Relaxed structures from a DFT study of Al on Ga's site at the inversion domain boundary of the type IDB* on (10-10) in GaN (P63mc)

They can include metastable forms and reference structures, such as a clean host or a free molecule. Learned potentials proposed many of the starting structures, and made any amorphous part.

A guest at one site (AlGa143N144), relaxed in r2SCAN:
288
Lattice="9.551 0 0 0 10.3685 0 0 0 33.1744" pbc="T T T"
N 0 3.19 0.878
N 3.184 3.19 0.878
N 6.367 3.19 0.882
Ga 0 5.144 0.879
Ga 3.184 5.144 0.879
Ga 6.367 5.143 0.88
N 0 8.374 0.877
N 3.184 8.374 0.877
N 6.367 8.374 0.878
Ga 0 10.328 0.877
Ga 3.184 10.328 0.877
Ga 6.367 10.328 0.878
N 1.592 0.597 1.795
N 4.776 0.598 1.796
N 7.959 0.598 1.796
Ga 1.592 2.551 1.797
Ga 4.774 2.551 1.799
Ga 7.961 2.551 1.799
N 1.592 5.782 1.798
N 4.775 5.781 1.798
N 7.96 5.781 1.798
Ga 1.592 7.735 1.795
Ga 4.775 7.735 1.795
Ga 7.96 7.735 1.795
N 1.592 3.191 3.635
N 4.772 3.19 3.642
N 7.963 3.19 3.642
Ga 1.592 5.144 3.638
Ga 4.775 5.145 3.64
Ga 7.96 5.145 3.64
N 1.592 8.373 3.635
N 4.774 8.373 3.635
N 7.96 8.373 3.635
Ga 1.592 10.329 3.635
Ga 4.775 10.329 3.636
Ga 7.96 10.329 3.636
N 0 0.598 4.55
N 3.184 0.598 4.55
Ga 6.367 2.546 4.547
Ga 0.001 7.73 4.548
Ga 3.183 7.73 4.548
Ga 6.367 7.731 4.545
N 6.368 0.596 4.552
Ga 0.005 2.548 4.556
Ga 3.179 2.548 4.556
N 0.001 5.778 4.56
N 3.183 5.778 4.56
N 6.367 5.781 4.554
N 0.041 3.18 6.412
N 3.143 3.18 6.412
N 6.367 3.2 6.388
Ga 0.005 5.131 6.406
Ga 3.179 5.131 6.406
Ga 6.367 5.145 6.402
N 0.003 8.391 6.387
N 3.181 8.391 6.387
N 6.368 8.382 6.386
Ga 0.004 10.336 6.399
Ga 3.18 10.336 6.399
Ga 6.368 10.329 6.4
N 1.592 0.64 7.262
N 4.776 0.59 7.279
N 7.959 0.59 7.279
Al 1.592 2.554 7.28
Ga 4.768 2.572 7.27
Ga 7.967 2.572 7.27
N 1.592 5.776 7.284
N 4.772 5.77 7.281
N 7.963 5.77 7.281
Ga 1.592 7.753 7.272
Ga 4.773 7.754 7.271
Ga 7.962 7.754 7.271
Ga 1.592 0.674 9.213
Ga 4.777 0.66 9.224
Ga 7.958 0.661 9.224
N 4.775 2.641 9.217
N 7.96 2.641 9.216
N 1.592 2.663 9.169
Ga 1.592 5.845 9.229
Ga 4.775 5.843 9.228
Ga 7.96 5.843 9.228
N 1.592 7.826 9.217
N 4.775 7.825 9.217
N 7.96 7.825 9.217
N 0.005 0.035 10.106
N 3.179 0.035 10.106
N 6.368 0.029 10.112
Ga 0.007 3.269 10.088
Ga 3.177 3.269 10.088
Ga 6.368 3.269 10.096
N 0.001 5.214 10.115
N 3.183 5.214 10.115
N 6.368 5.214 10.114
Ga 0.001 8.457 10.096
Ga 3.183 8.457 10.096
Ga 6.368 8.452 10.097
Ga 0.002 0.683 11.95
N 0.003 2.633 11.938
N 3.181 2.633 11.938
N 6.368 2.632 11.944
N 0 7.818 11.944
N 3.184 7.818 11.944
N 6.368 7.816 11.946
Ga 3.182 0.683 11.95
Ga 6.368 0.682 11.953
Ga 0 5.867 11.954
Ga 3.184 5.867 11.954
Ga 6.368 5.866 11.954
N 1.592 0.039 12.864
N 4.774 0.039 12.862
N 7.961 0.04 12.862
Ga 1.592 3.27 12.86
Ga 4.774 3.268 12.858
Ga 7.961 3.268 12.858
N 1.592 5.224 12.866
N 4.775 5.223 12.865
N 7.96 5.223 12.865
Ga 1.592 8.453 12.862
Ga 4.775 8.453 12.862
Ga 7.96 8.453 12.862
Ga 1.592 0.678 14.703
Ga 4.775 0.678 14.703
Ga 7.96 0.678 14.703
N 1.592 2.632 14.701
N 4.775 2.631 14.7
N 7.96 2.631 14.7
Ga 1.592 5.863 14.705
Ga 4.776 5.862 14.704
Ga 7.959 5.862 14.704
N 1.592 7.816 14.703
N 4.776 7.816 14.702
N 7.959 7.816 14.702
N 0 0.039 15.621
N 3.184 0.039 15.621
N 6.368 0.039 15.62
Ga 0 3.269 15.62
Ga 3.184 3.269 15.62
Ga 6.368 3.269 15.618
N 0 5.223 15.622
N 3.184 5.223 15.622
N 6.367 5.223 15.622
Ga 0 8.454 15.621
Ga 3.184 8.454 15.621
Ga 6.367 8.454 15.621
Ga 0 0.677 17.46
Ga 3.184 0.677 17.46
Ga 6.367 0.677 17.46
N 0 2.63 17.459
N 3.184 2.63 17.459
N 6.367 2.63 17.458
Ga 0 5.861 17.461
Ga 3.184 5.861 17.461
Ga 6.367 5.861 17.461
N 0 7.815 17.46
N 3.184 7.815 17.46
N 6.367 7.814 17.459
N 1.592 0.038 18.379
N 4.776 0.038 18.379
N 7.959 0.038 18.379
Ga 1.592 3.269 18.377
Ga 4.776 3.269 18.377
Ga 7.959 3.269 18.377
N 1.592 5.222 18.38
N 4.776 5.222 18.38
N 7.959 5.222 18.38
Ga 1.592 8.453 18.378
Ga 4.776 8.453 18.378
Ga 7.959 8.453 18.378
Ga 1.592 0.674 20.22
Ga 4.776 0.674 20.22
Ga 7.959 0.674 20.22
N 1.592 2.629 20.217
N 4.776 2.629 20.217
N 7.959 2.629 20.217
Ga 1.592 5.859 20.22
Ga 4.776 5.859 20.22
Ga 7.959 5.859 20.22
N 1.592 7.813 20.217
N 4.776 7.813 20.217
N 7.959 7.813 20.217
N 0 0.038 21.137
N 3.184 0.038 21.137
N 6.367 0.038 21.137
Ga 0 3.272 21.129
Ga 3.184 3.272 21.129
Ga 6.367 3.272 21.129
N 0 5.222 21.138
N 3.184 5.222 21.138
N 6.367 5.222 21.138
Ga 0 8.456 21.129
Ga 3.184 8.456 21.129
Ga 6.367 8.456 21.129
Ga 0 0.675 22.986
Ga 3.184 0.675 22.986
Ga 6.367 0.675 22.986
N 0 2.62 22.971
N 3.184 2.62 22.971
N 6.367 2.62 22.971
Ga 0 5.859 22.986
Ga 3.184 5.859 22.986
Ga 6.367 5.859 22.986
N 0 7.804 22.971
N 3.184 7.804 22.971
N 6.367 7.804 22.971
N 1.592 0.047 23.868
N 4.776 0.047 23.868
N 7.959 0.046 23.868
Ga 1.592 3.249 23.859
Ga 4.776 3.249 23.859
Ga 7.959 3.249 23.859
N 1.592 5.231 23.868
N 4.776 5.231 23.868
N 7.959 5.231 23.868
Ga 1.592 8.434 23.859
Ga 4.776 8.434 23.859
Ga 7.959 8.434 23.859
N 1.592 3.182 25.806
N 4.776 3.182 25.806
N 7.959 3.182 25.806
Ga 1.592 5.163 25.815
Ga 4.776 5.163 25.815
Ga 7.959 5.163 25.815
N 1.592 8.366 25.805
N 4.776 8.366 25.805
N 7.959 8.366 25.805
Ga 1.592 10.348 25.814
Ga 4.776 10.348 25.814
Ga 7.959 10.348 25.814
N 0 0.609 26.702
N 3.184 0.609 26.702
N 6.367 0.609 26.702
Ga 0 2.554 26.688
Ga 3.184 2.554 26.688
Ga 6.367 2.554 26.688
N 0 5.793 26.703
N 3.184 5.793 26.703
N 6.367 5.793 26.703
Ga 0 7.738 26.687
Ga 3.184 7.738 26.687
Ga 6.367 7.738 26.687
N 0 3.191 28.536
N 3.184 3.191 28.536
N 6.367 3.191 28.536
Ga 0 5.141 28.544
Ga 3.184 5.141 28.544
Ga 6.367 5.141 28.544
N 0 8.375 28.536
N 3.184 8.375 28.536
N 6.367 8.375 28.536
Ga 0 10.325 28.544
Ga 3.184 10.325 28.544
Ga 6.367 10.325 28.544
N 1.592 0.599 29.456
N 4.776 0.599 29.456
N 7.959 0.599 29.456
Ga 1.592 2.554 29.454
Ga 4.776 2.554 29.454
Ga 7.959 2.554 29.454
N 1.592 5.784 29.456
N 4.776 5.784 29.457
N 7.959 5.784 29.457
Ga 1.592 7.738 29.453
Ga 4.776 7.738 29.453
Ga 7.959 7.738 29.453
N 1.592 3.19 31.295
N 4.776 3.19 31.295
N 7.959 3.19 31.295
Ga 1.592 5.144 31.296
Ga 4.776 5.144 31.296
Ga 7.959 5.144 31.296
N 1.592 8.375 31.294
N 4.776 8.375 31.294
N 7.959 8.375 31.294
Ga 1.592 10.328 31.295
Ga 4.776 10.328 31.295
Ga 7.959 10.328 31.295
N 0 0.598 32.213
N 3.184 0.598 32.213
N 6.367 0.599 32.214
Ga 0 2.552 32.214
Ga 3.184 2.552 32.214
Ga 6.367 2.552 32.216
N 0 5.783 32.214
N 3.184 5.783 32.214
N 6.367 5.782 32.215
Ga 0 7.736 32.212
Ga 3.184 7.736 32.212
Ga 6.367 7.736 32.213

A guest at one site (AlGa143N144), relaxed in r2SCAN:
288
Lattice="9.551 0 0 0 10.3685 0 0 0 33.1744" pbc="T T T"
N 0 3.194 0.876
N 3.183 3.193 0.877
N 6.368 3.193 0.877
Ga 0 5.147 0.877
Ga 3.183 5.147 0.878
Ga 6.368 5.147 0.878
N 0 8.378 0.877
N 3.183 8.378 0.878
N 6.368 8.378 0.878
Ga 0 10.331 0.88
Ga 3.182 10.332 0.882
Ga 6.369 10.332 0.882
N 1.589 0.601 1.803
N 4.776 0.602 1.797
N 7.962 0.601 1.803
Ga 1.591 2.555 1.795
Ga 4.776 2.554 1.794
Ga 7.96 2.555 1.795
N 1.591 5.785 1.797
N 4.776 5.786 1.795
N 7.96 5.785 1.797
Ga 1.591 7.739 1.796
Ga 4.776 7.739 1.795
Ga 7.96 7.739 1.796
N 1.589 3.193 3.635
N 4.776 3.196 3.633
N 7.963 3.193 3.635
Ga 1.589 5.15 3.638
Ga 4.776 5.15 3.636
Ga 7.962 5.15 3.638
N 1.592 8.38 3.634
N 4.776 8.379 3.634
N 7.959 8.38 3.634
Ga 1.587 10.334 3.646
Ga 4.775 10.333 3.638
Ga 7.965 10.334 3.646
Ga 0 2.542 4.549
Ga 3.184 2.552 4.544
Ga 6.367 2.552 4.544
Ga 3.184 7.736 4.545
Ga 6.367 7.736 4.545
N 0 0.585 4.599
N 3.184 0.603 4.553
N 6.367 0.603 4.553
N 0 5.794 4.555
N 3.183 5.785 4.552
N 6.368 5.785 4.552
Ga 0 7.745 4.552
N 0 3.208 6.384
N 3.181 3.201 6.386
N 6.37 3.201 6.386
Ga 3.181 5.149 6.4
Ga 6.37 5.149 6.4
Ga 0 5.15 6.399
N 0 8.441 6.385
N 3.184 8.389 6.386
N 6.367 8.389 6.386
Al 0 10.335 6.399
Ga 3.176 10.335 6.401
Ga 6.375 10.335 6.401
N 1.554 0.575 7.26
N 4.775 0.592 7.278
N 7.997 0.575 7.26
Ga 1.588 2.564 7.267
Ga 4.775 2.574 7.271
Ga 7.963 2.564 7.267
N 1.589 5.787 7.276
N 4.776 5.774 7.278
N 7.962 5.787 7.276
Ga 1.585 7.77 7.269
Ga 4.776 7.757 7.271
Ga 7.966 7.77 7.269
Ga 1.588 0.651 9.213
Ga 4.776 0.657 9.224
Ga 7.963 0.651 9.213
N 1.592 2.632 9.211
N 4.776 2.638 9.217
N 7.959 2.632 9.211
Ga 1.591 5.844 9.222
Ga 4.776 5.84 9.225
Ga 7.96 5.844 9.222
N 1.59 7.824 9.217
N 4.776 7.821 9.218
N 7.961 7.825 9.217
N 0 0.026 10.112
N 3.181 0.026 10.106
N 6.37 0.026 10.106
Ga 0 3.263 10.093
Ga 3.182 3.264 10.095
Ga 6.369 3.265 10.095
N 0 5.209 10.109
N 3.182 5.21 10.11
N 6.369 5.21 10.11
Ga 3.184 8.45 10.097
Ga 6.368 8.45 10.097
Ga 0 8.451 10.101
Ga 3.182 0.678 11.949
Ga 6.369 0.678 11.949
N 0 2.628 11.942
N 3.183 2.628 11.943
N 6.368 2.628 11.943
N 0 7.811 11.947
N 3.183 7.812 11.945
N 6.368 7.812 11.945
Ga 0 0.678 11.951
Ga 0 5.861 11.952
Ga 3.183 5.862 11.952
Ga 6.368 5.862 11.952
N 1.592 0.035 12.863
N 4.776 0.035 12.86
N 7.959 0.035 12.863
Ga 1.592 3.264 12.861
Ga 4.776 3.264 12.86
Ga 7.96 3.264 12.861
N 1.592 5.219 12.864
N 4.776 5.219 12.863
N 7.959 5.219 12.864
Ga 1.592 8.448 12.862
Ga 4.776 8.449 12.861
Ga 7.959 8.448 12.862
Ga 1.592 0.674 14.703
Ga 4.776 0.674 14.701
Ga 7.959 0.674 14.703
N 1.592 2.627 14.701
N 4.776 2.627 14.701
N 7.959 2.627 14.701
Ga 1.592 5.858 14.704
Ga 4.776 5.858 14.703
Ga 7.959 5.858 14.704
N 1.592 7.812 14.703
N 4.776 7.812 14.702
N 7.959 7.812 14.703
N 0 0.035 15.621
N 3.184 0.035 15.621
N 6.367 0.035 15.621
Ga 0 3.266 15.62
Ga 3.184 3.266 15.62
Ga 6.367 3.266 15.62
N 0 5.219 15.622
N 3.184 5.219 15.621
N 6.367 5.219 15.621
Ga 0 8.45 15.621
Ga 6.367 8.45 15.621
Ga 3.184 8.45 15.621
Ga 0 0.674 17.46
Ga 3.184 0.674 17.46
Ga 6.367 0.674 17.46
N 0 2.627 17.459
N 3.184 2.627 17.459
N 6.367 2.627 17.459
Ga 0 5.858 17.461
Ga 3.184 5.858 17.46
Ga 6.367 5.858 17.46
N 0 7.812 17.46
N 3.184 7.812 17.46
N 6.367 7.812 17.46
N 1.592 0.036 18.379
N 4.776 0.036 18.379
N 7.959 0.036 18.379
Ga 1.592 3.267 18.377
Ga 4.776 3.267 18.377
Ga 7.959 3.267 18.377
N 1.592 5.22 18.379
N 4.776 5.22 18.379
N 7.959 5.22 18.379
Ga 1.592 8.451 18.378
Ga 4.776 8.451 18.378
Ga 7.959 8.451 18.378
Ga 1.592 0.673 20.22
Ga 4.776 0.673 20.22
Ga 7.959 0.673 20.22
N 1.592 2.627 20.217
N 4.776 2.627 20.217
N 7.959 2.627 20.217
Ga 1.592 5.857 20.22
Ga 4.776 5.857 20.22
Ga 7.959 5.857 20.22
N 1.592 7.812 20.217
N 4.776 7.812 20.217
N 7.959 7.812 20.217
N 0 0.037 21.137
N 3.184 0.037 21.138
N 6.367 0.037 21.138
Ga 0 3.271 21.129
Ga 3.184 3.271 21.129
Ga 6.367 3.271 21.129
N 0 5.221 21.137
N 3.184 5.221 21.138
N 6.367 5.221 21.138
Ga 0 8.455 21.129
Ga 3.184 8.455 21.129
Ga 6.367 8.455 21.129
Ga 0 0.674 22.986
Ga 3.184 0.674 22.986
Ga 6.367 0.674 22.986
N 0 2.619 22.971
N 3.184 2.619 22.971
N 6.367 2.619 22.971
Ga 0 5.858 22.985
Ga 3.184 5.858 22.985
Ga 6.367 5.858 22.985
N 0 7.803 22.971
N 3.184 7.803 22.971
N 6.367 7.803 22.971
N 1.592 0.046 23.868
N 4.776 0.046 23.868
N 7.959 0.046 23.868
Ga 1.592 3.249 23.859
Ga 4.776 3.249 23.859
Ga 7.959 3.249 23.859
N 1.592 5.23 23.868
N 4.776 5.23 23.868
N 7.959 5.23 23.868
Ga 1.592 8.433 23.859
Ga 4.776 8.433 23.859
Ga 7.959 8.433 23.859
N 1.592 3.183 25.806
N 4.776 3.183 25.806
N 7.959 3.183 25.806
Ga 1.592 5.164 25.814
Ga 4.776 5.164 25.814
Ga 7.959 5.164 25.814
N 1.592 8.367 25.806
N 4.776 8.367 25.806
N 7.959 8.367 25.806
Ga 1.592 10.348 25.815
Ga 4.776 10.348 25.815
Ga 7.959 10.348 25.815
N 0 0.61 26.703
N 3.184 0.61 26.703
N 6.367 0.61 26.703
Ga 0 2.555 26.688
Ga 3.184 2.555 26.688
Ga 6.367 2.555 26.688
N 0 5.794 26.702
N 3.184 5.794 26.702
N 6.367 5.794 26.702
Ga 0 7.739 26.688
Ga 3.184 7.739 26.688
Ga 6.367 7.739 26.688
N 0 3.192 28.536
N 3.184 3.192 28.536
N 6.367 3.192 28.536
Ga 0 5.142 28.544
Ga 3.184 5.142 28.544
Ga 6.367 5.142 28.544
N 0 8.377 28.536
N 3.184 8.377 28.536
N 6.367 8.377 28.536
Ga 0 10.327 28.544
Ga 3.184 10.327 28.545
Ga 6.367 10.327 28.545
N 1.592 0.601 29.457
N 4.776 0.601 29.458
N 7.959 0.601 29.457
Ga 1.592 2.556 29.453
Ga 4.776 2.556 29.454
Ga 7.959 2.556 29.453
N 1.592 5.786 29.456
N 4.776 5.786 29.456
N 7.959 5.786 29.456
Ga 1.592 7.74 29.453
Ga 4.776 7.74 29.454
Ga 7.959 7.74 29.453
N 1.592 3.193 31.294
N 4.776 3.193 31.294
N 7.959 3.193 31.294
Ga 1.592 5.146 31.295
Ga 4.776 5.146 31.296
Ga 7.959 5.146 31.295
N 1.592 8.377 31.294
N 4.776 8.378 31.294
N 7.959 8.377 31.294
Ga 1.592 10.331 31.297
Ga 4.776 10.331 31.298
Ga 7.959 10.331 31.297
N 0 0.601 32.215
N 3.183 0.601 32.216
N 6.368 0.601 32.216
Ga 0 2.555 32.212
Ga 3.183 2.555 32.213
Ga 6.368 2.555 32.213
N 0 5.786 32.213
N 3.184 5.786 32.213
N 6.368 5.786 32.213
Ga 0 7.739 32.213
Ga 3.183 7.74 32.213
Ga 6.368 7.74 32.213

A guest at one site (AlGa143N144), relaxed in r2SCAN:
288
Lattice="9.551 0 0 0 10.3685 0 0 0 33.1744" pbc="T T T"
N -0.001 3.193 0.877
N 3.18 3.192 0.883
N 6.37 3.192 0.883
Ga -0.001 5.146 0.877
Ga 3.182 5.146 0.879
Ga 6.368 5.146 0.879
N -0.001 8.376 0.876
N 3.182 8.376 0.877
N 6.368 8.376 0.877
Ga -0.001 10.33 0.877
Ga 3.182 10.33 0.878
Ga 6.368 10.33 0.878
N 1.591 0.601 1.795
N 4.775 0.599 1.795
N 7.959 0.601 1.795
Ga 1.587 2.554 1.803
Ga 4.775 2.552 1.795
Ga 7.963 2.554 1.803
N 1.591 5.782 1.799
N 4.775 5.784 1.795
N 7.959 5.782 1.799
Ga 1.591 7.738 1.796
Ga 4.775 7.737 1.793
Ga 7.959 7.738 1.796
N 4.775 3.192 3.634
Ga 1.587 5.138 3.637
Ga 4.775 5.147 3.635
Ga 7.962 5.137 3.637
N 1.589 8.385 3.634
N 4.775 8.376 3.633
N 7.961 8.385 3.634
Ga 1.584 10.342 3.639
Ga 4.775 10.331 3.635
Ga 7.966 10.342 3.638
N 1.553 3.176 3.655
N 7.997 3.176 3.655
N -0.001 0.654 4.55
Al -0.001 2.555 4.543
Ga 3.176 2.551 4.542
Ga 6.374 2.551 4.542
N 3.18 5.781 4.549
N 6.37 5.781 4.549
Ga -0.001 7.734 4.542
Ga 3.18 7.734 4.541
Ga 6.369 7.734 4.541
N 3.183 0.6 4.55
N 6.366 0.6 4.55
N -0.001 5.787 4.551
N -0.001 3.185 6.336
N 3.183 3.202 6.383
N 6.367 3.202 6.383
Ga -0.001 5.137 6.394
Ga 3.183 5.147 6.398
Ga 6.367 5.147 6.398
N -0.001 8.393 6.38
N 3.182 8.385 6.383
N 6.367 8.385 6.383
Ga -0.001 10.34 6.388
Ga 3.183 10.33 6.397
Ga 6.367 10.33 6.397
N 1.591 0.59 7.277
N 4.775 0.589 7.279
N 7.959 0.59 7.277
Ga 1.586 2.572 7.26
Ga 4.775 2.571 7.268
Ga 7.964 2.572 7.26
N 1.588 5.772 7.277
N 4.775 5.775 7.279
N 7.962 5.772 7.278
Ga 1.589 7.756 7.268
Ga 4.775 7.756 7.27
Ga 7.961 7.756 7.268
Ga 1.591 0.659 9.222
Ga 4.775 0.658 9.225
Ga 7.959 0.659 9.222
N 1.589 2.641 9.208
N 4.775 2.639 9.215
N 7.961 2.642 9.208
Ga 1.591 5.842 9.224
Ga 4.775 5.842 9.225
Ga 7.959 5.842 9.224
N 1.591 7.823 9.215
N 4.775 7.824 9.216
N 7.959 7.823 9.215
N -0.001 0.029 10.111
N 3.182 0.029 10.111
N 6.368 0.029 10.111
Ga -0.001 3.268 10.096
Ga 3.182 3.267 10.093
Ga 6.368 3.267 10.093
N -0.001 5.212 10.113
N 3.183 5.212 10.111
N 6.367 5.212 10.111
Ga 0 8.452 10.096
Ga 3.182 8.452 10.096
Ga 6.368 8.452 10.096
N 0 2.63 11.943
N 3.182 2.63 11.942
N 6.368 2.63 11.942
N 0 7.815 11.945
N 3.183 7.814 11.944
N 6.367 7.814 11.945
Ga 0 0.68 11.952
Ga 3.183 0.68 11.952
Ga 6.367 0.68 11.952
Ga 0 5.865 11.953
Ga 3.183 5.864 11.953
Ga 6.367 5.864 11.953
N 1.591 0.037 12.865
N 4.775 0.037 12.864
N 7.959 0.037 12.865
Ga 1.591 3.266 12.861
Ga 4.775 3.266 12.86
Ga 7.959 3.266 12.861
N 1.591 5.221 12.865
N 4.775 5.221 12.864
N 7.959 5.221 12.865
Ga 1.591 8.451 12.862
Ga 4.775 8.451 12.861
Ga 7.959 8.451 12.862
Ga 1.591 0.676 14.704
Ga 4.775 0.676 14.704
Ga 7.959 0.676 14.704
N 1.591 2.629 14.702
N 4.775 2.63 14.701
N 7.959 2.629 14.702
Ga 1.591 5.86 14.704
Ga 4.775 5.86 14.704
Ga 7.959 5.86 14.704
N 1.591 7.814 14.703
N 4.775 7.814 14.702
N 7.959 7.814 14.703
N 0 0.037 15.622
N 3.183 0.037 15.622
N 6.367 0.037 15.622
Ga 0 3.268 15.621
Ga 3.183 3.268 15.621
Ga 6.367 3.268 15.621
N 0 5.221 15.622
N 3.183 5.221 15.622
N 6.367 5.221 15.622
Ga 0 8.452 15.621
Ga 3.183 8.452 15.621
Ga 6.367 8.452 15.621
Ga 0 0.675 17.461
Ga 3.183 0.675 17.461
Ga 6.367 0.675 17.461
N 0 2.629 17.46
N 3.183 2.629 17.46
N 6.367 2.629 17.46
Ga 0 5.86 17.461
Ga 3.183 5.86 17.461
Ga 6.367 5.86 17.461
N 0 7.813 17.46
N 3.183 7.813 17.46
N 6.367 7.813 17.46
N 1.591 0.037 18.38
N 4.775 0.037 18.38
N 7.959 0.037 18.38
Ga 1.592 3.268 18.378
Ga 4.775 3.268 18.378
Ga 7.959 3.268 18.378
N 1.591 5.221 18.38
N 4.775 5.221 18.38
N 7.959 5.221 18.38
Ga 1.591 8.452 18.378
Ga 4.775 8.452 18.378
Ga 7.959 8.452 18.378
Ga 1.591 0.674 20.221
Ga 4.775 0.674 20.221
Ga 7.959 0.674 20.221
N 1.591 2.629 20.218
N 4.775 2.629 20.218
N 7.959 2.629 20.218
Ga 1.591 5.858 20.221
Ga 4.775 5.858 20.221
Ga 7.959 5.858 20.221
N 1.591 7.813 20.218
N 4.775 7.813 20.218
N 7.959 7.813 20.218
N 0 0.037 21.138
N 3.183 0.037 21.138
N 6.367 0.037 21.138
Ga 0 3.272 21.13
Ga 3.183 3.272 21.13
Ga 6.367 3.272 21.13
N 0 5.222 21.138
N 3.183 5.222 21.138
N 6.367 5.222 21.138
Ga 0 8.456 21.13
Ga 3.183 8.456 21.13
Ga 6.367 8.456 21.13
Ga 0 0.675 22.986
Ga 3.183 0.675 22.986
Ga 6.367 0.675 22.986
N 0 2.62 22.971
N 3.183 2.62 22.971
N 6.367 2.62 22.971
Ga 0 5.859 22.986
Ga 3.183 5.859 22.986
Ga 6.367 5.859 22.986
N 0 7.804 22.971
N 3.183 7.804 22.971
N 6.367 7.804 22.971
N 1.591 0.047 23.868
N 4.775 0.047 23.868
N 7.959 0.047 23.868
Ga 1.591 3.249 23.859
Ga 4.775 3.249 23.859
Ga 7.959 3.249 23.859
N 1.591 5.231 23.868
N 4.775 5.231 23.868
N 7.959 5.231 23.868
Ga 1.591 8.434 23.859
Ga 4.775 8.434 23.859
Ga 7.959 8.434 23.859
N 1.592 3.183 25.806
N 4.775 3.183 25.806
N 7.959 3.183 25.806
Ga 1.591 5.164 25.815
Ga 4.775 5.164 25.815
Ga 7.959 5.164 25.815
N 1.591 8.367 25.806
N 4.775 8.367 25.806
N 7.959 8.367 25.806
Ga 1.591 10.348 25.815
Ga 4.775 10.348 25.815
Ga 7.959 10.348 25.815
N 0 0.61 26.703
N 3.183 0.61 26.703
N 6.367 0.61 26.703
Ga 0 2.555 26.688
Ga 3.183 2.555 26.689
Ga 6.367 2.555 26.689
N 0 5.794 26.703
N 3.183 5.794 26.703
N 6.367 5.794 26.703
Ga 0 7.739 26.688
Ga 3.183 7.739 26.688
Ga 6.367 7.739 26.688
N 0 3.192 28.537
N 3.184 3.192 28.537
N 6.366 3.192 28.537
Ga 0 5.142 28.544
Ga 3.183 5.142 28.545
Ga 6.367 5.142 28.545
N 0 8.376 28.536
N 3.183 8.376 28.536
N 6.367 8.376 28.536
Ga 0 10.326 28.544
Ga 3.183 10.326 28.544
Ga 6.367 10.326 28.544
N 1.591 0.601 29.456
N 4.775 0.601 29.457
N 7.959 0.601 29.456
Ga 1.592 2.555 29.454
Ga 4.775 2.555 29.456
Ga 7.959 2.555 29.454
N 1.591 5.785 29.456
N 4.775 5.785 29.457
N 7.959 5.785 29.456
Ga 1.591 7.74 29.453
Ga 4.775 7.74 29.454
Ga 7.959 7.74 29.453
N 1.591 3.192 31.295
N 4.775 3.192 31.298
N 7.959 3.192 31.295
Ga 1.591 5.145 31.296
Ga 4.775 5.145 31.297
Ga 7.959 5.145 31.296
N 1.591 8.377 31.294
N 4.775 8.376 31.294
N 7.959 8.377 31.294
Ga 1.591 10.33 31.295
Ga 4.775 10.33 31.296
Ga 7.959 10.33 31.295
N -0.001 0.6 32.213
N 3.183 0.6 32.214
N 6.367 0.6 32.214
Ga 0 2.554 32.214
Ga 3.182 2.554 32.216
Ga 6.368 2.554 32.216
N -0.001 5.785 32.213
N 3.183 5.784 32.214
N 6.367 5.784 32.214
Ga -0.001 7.738 32.212
Ga 3.183 7.738 32.213
Ga 6.367 7.738 32.213
